Crystal record: Ca4CCl4 (I4/mmm)

This crystal was modelled from Cd4CCl4 (I4/mmm; itself a randomly generated crystal) by replacing Cd by Ca.

VASP relaxed the cell in r2SCAN, with PBE PAW potentials (C, Cl, Ca_sv), a 520 eV cutoff, Gaussian smearing of 0.1 eV. That geometry also served for revTPSS (VASP). A copy was also relaxed with PBEsol (VASP) and the machine-learned potential PET-OMAD-S.

Computing times, on virtual CPUs of a shared server
Method | k-points | One run
r2SCAN (VASP) | 6×6×6 | not given
r2SCAN (GPAW) | 6×6×6 | 21 min on 8 CPUs
PBEsol (VASP) | 6×6×6 | not given
revTPSS (VASP) | 6×6×6 | not given
PET-OMAD-S | n/a | under 1 s on 1 CPU
One run is the wall time to compute the 9-atom cell from scratch, at fixed geometry with those k-points, plus any analysis of its bands, orbitals and charges, which differs between methods.

A machine-learned potential finds that this structure, once disturbed, distorts and gains at least 33 meV per atom. The formation energy's elemental references include diamond-cubic C.

Property | r2SCAN | PBEsol | PET-OMAD-S | revTPSS
Band gap (eV) | 1.10 | 0.71 | n/a | 0.80
Formation energy (eV/atom) | −1.768 | −1.564 | −1.570 | n/a
Volume per atom (Å³) | 21.87 | 21.12 | 21.06 | n/a
Bulk modulus (GPa) | n/a | n/a | 51 | n/a
Harmonic-mean electron mass (m_e) | 0.433 | 0.370 | n/a | n/a

In r2SCAN the gap is direct; the valence edge is mainly C p; the conduction edge is mainly Ca d.

At 0 K, PET-OMAD-S finds it unstable, with imaginary vibration in a supercell of 72 atoms (down to 73i cm⁻¹).

The crystal is tetragonal (I4/mmm). Its primitive cell in fractional coordinates:
a, b, c = 5.269, 5.269, 8.01 Å; α, β, γ = 109.2°, 109.2°, 90°
C 0.5 0.5 0
Cl 0.1084 0.1084 0.2167
Cl 0.75 0.25 0.5
Cl 0.25 0.75 0.5
Cl 0.8916 0.8916 0.7833
Ca 0.5 0 0
Ca 0 0.5 0
Ca 0.6761 0.6761 0.3521
Ca 0.3239 0.3239 0.6479